Relaxed surfaces of SbP3Nb4O20 (P-4)

Miller indices refer to the conventional cell with roughly a = 9.1 Å, c = 4.1 Å. A slab's termination, or an adsorbate's site, needn't be the most stable one. Unless it was free, the lattice is the bulk crystal's, which may come from another functional.

A (001) slab (12 Nb, 60 O, 9 P and 3 Sb atoms), relaxed in r2SCAN+rVV10 with the first 28 atoms held:
84
Lattice="9.2073 0 0 0 9.2073 0 0 0 28.8386" pbc="T T F"
Nb 2.371 2.373 13.241
Nb 6.836 6.834 13.241
O 1.317 0.726 13.324
O 6.819 2.377 13.308
O 2.388 6.831 13.308
O 7.89 8.481 13.324
O 3.548 3.941 13.523
O 5.659 5.266 13.523
O 3.929 1.099 13.551
O 0.721 3.528 13.556
O 8.487 5.679 13.556
O 5.278 8.109 13.551
Sb 0 0 14.419
P 4.604 0 14.414
P 0 4.604 14.425
P 4.604 4.604 14.419
O 5.679 0.721 15.283
O 5.266 3.548 15.316
O 8.109 3.929 15.288
O 1.099 5.278 15.288
O 3.941 5.659 15.316
O 3.528 8.487 15.283
O 8.481 1.317 15.515
O 2.377 2.388 15.531
O 6.831 6.819 15.531
O 0.726 7.89 15.515
Nb 6.834 2.371 15.598
Nb 2.373 6.836 15.598
O 2.461 2.502 7.319
O 6.746 6.705 7.319
O 1.23 0.765 9.049
Nb 2.373 2.381 8.993
Nb 6.834 6.827 8.993
O 7.977 8.442 9.049
O 3.892 1.05 9.386
O 0.721 3.554 9.402
O 3.567 3.934 9.386
O 5.64 5.274 9.386
O 8.486 5.653 9.402
O 5.315 8.157 9.386
Sb 0 0 10.17
P 4.604 0 10.234
P 0 4.604 10.252
P 4.604 4.604 10.252
O 5.649 0.79 11.096
O 5.317 3.561 11.137
O 8.116 3.882 11.108
O 1.092 5.325 11.108
O 3.89 5.646 11.137
O 3.558 8.417 11.096
O 8.372 1.264 11.247
O 0.836 7.944 11.247
O 2.381 2.396 11.499
O 6.827 6.812 11.499
Nb 6.826 2.379 11.57
Nb 2.381 6.828 11.57
Nb 2.379 2.381 17.268
O 6.812 2.381 17.339
O 2.396 6.827 17.339
Nb 6.828 6.826 17.268
O 1.264 0.836 17.592
O 7.944 8.372 17.592
O 3.882 1.092 17.73
O 0.79 3.558 17.743
O 3.561 3.89 17.702
O 5.646 5.317 17.702
O 8.417 5.649 17.743
O 5.325 8.116 17.73
P 4.604 0 18.587
P 0 4.604 18.605
P 4.604 4.604 18.587
Sb 0 0 18.669
O 5.653 0.721 19.437
O 3.554 8.486 19.437
O 5.274 3.567 19.453
O 8.157 3.892 19.453
O 1.05 5.315 19.453
O 3.934 5.64 19.453
O 8.442 1.23 19.789
Nb 6.827 2.373 19.846
Nb 2.381 6.834 19.846
O 0.765 7.977 19.789
O 6.705 2.461 21.52
O 2.502 6.746 21.52

A (001) slab (20 Nb, 100 O, 15 P and 5 Sb atoms), relaxed in r2SCAN+rVV10 with the first 52 atoms held:
140
Lattice="9.2073 0 0 0 9.2073 0 0 0 36.9796" pbc="T T F"
O 5.679 0.721 15.283
O 5.266 3.548 15.316
O 8.109 3.929 15.288
O 1.099 5.278 15.288
O 3.941 5.659 15.316
O 3.528 8.487 15.283
O 8.481 1.317 15.515
O 2.377 2.388 15.531
O 6.831 6.819 15.531
O 0.726 7.89 15.515
Nb 6.834 2.371 15.598
Nb 2.373 6.836 15.598
Nb 2.371 2.373 17.312
Nb 6.836 6.834 17.312
O 1.317 0.726 17.394
O 6.819 2.377 17.378
O 2.388 6.831 17.378
O 7.89 8.481 17.394
O 3.929 1.099 17.621
O 0.721 3.528 17.626
O 3.548 3.941 17.593
O 5.659 5.266 17.593
O 8.487 5.679 17.626
O 5.278 8.109 17.621
Sb 0 0 18.49
P 4.604 0 18.484
P 0 4.604 18.495
P 4.604 4.604 18.49
O 5.679 0.721 19.353
O 5.266 3.548 19.386
O 8.109 3.929 19.359
O 1.099 5.278 19.359
O 3.941 5.659 19.386
O 3.528 8.487 19.353
O 8.481 1.317 19.585
O 2.377 2.388 19.601
O 6.831 6.819 19.601
O 0.726 7.89 19.585
Nb 6.834 2.371 19.668
Nb 2.373 6.836 19.668
Nb 2.371 2.373 21.382
O 6.819 2.377 21.449
O 2.388 6.831 21.449
Nb 6.836 6.834 21.382
O 1.317 0.726 21.465
O 7.89 8.481 21.465
O 3.929 1.099 21.691
O 0.721 3.528 21.697
O 3.548 3.941 21.664
O 5.659 5.266 21.664
O 8.487 5.679 21.697
O 5.278 8.109 21.691
O 2.482 2.523 7.331
O 6.726 6.684 7.331
O 1.227 0.774 9.027
Nb 2.378 2.386 9.003
Nb 6.829 6.822 9.003
O 7.98 8.433 9.027
O 3.889 1.047 9.4
O 0.723 3.557 9.413
O 3.569 3.933 9.418
O 5.638 5.274 9.418
O 8.484 5.651 9.413
O 5.319 8.161 9.4
Sb 0 0 10.144
P 4.604 0 10.249
P 0 4.604 10.262
P 4.604 4.604 10.285
O 5.645 0.794 11.111
O 8.117 3.88 11.12
O 1.091 5.327 11.12
O 3.562 8.413 11.111
O 8.362 1.262 11.216
O 5.322 3.561 11.169
O 3.886 5.646 11.169
O 0.845 7.945 11.216
O 2.377 2.388 11.497
O 6.83 6.82 11.497
Nb 6.833 2.375 11.585
Nb 2.374 6.832 11.585
Nb 2.364 2.369 13.241
Nb 6.843 6.838 13.241
O 1.264 0.744 13.324
O 6.858 2.35 13.327
O 2.349 6.857 13.327
O 7.943 8.463 13.324
O 3.558 3.94 13.536
O 5.649 5.268 13.536
O 3.922 1.08 13.563
O 0.715 3.542 13.565
O 8.493 5.666 13.565
O 5.285 8.127 13.563
Sb 0 0 14.444
P 4.604 0 14.422
P 0 4.604 14.432
P 4.604 4.604 14.426
Sb 0 0 22.536
P 4.604 0 22.547
P 0 4.604 22.557
P 4.604 4.604 22.554
O 5.666 0.715 23.415
O 5.268 3.558 23.443
O 8.127 3.922 23.417
O 1.08 5.285 23.417
O 3.94 5.649 23.443
O 3.542 8.493 23.415
O 8.463 1.264 23.655
O 2.35 2.349 23.652
Nb 6.838 2.364 23.739
Nb 2.369 6.843 23.739
O 6.857 6.858 23.652
O 0.744 7.943 23.655
Nb 2.375 2.374 25.394
Nb 6.832 6.833 25.394
O 6.82 2.377 25.483
O 2.388 6.83 25.483
O 1.262 0.845 25.764
O 3.561 3.886 25.811
O 5.646 5.322 25.811
O 7.945 8.362 25.764
O 3.88 1.091 25.859
O 0.794 3.562 25.868
O 8.413 5.645 25.868
O 5.327 8.117 25.859
P 4.604 0 26.717
P 0 4.604 26.731
P 4.604 4.604 26.694
Sb 0 0 26.835
O 5.651 0.723 27.567
O 5.274 3.569 27.562
O 8.161 3.889 27.58
O 1.047 5.319 27.58
O 3.933 5.638 27.562
O 3.557 8.484 27.567
O 8.433 1.227 27.952
Nb 6.822 2.378 27.977
Nb 2.386 6.829 27.977
O 0.774 7.98 27.952
O 6.684 2.482 29.649
O 2.523 6.726 29.649
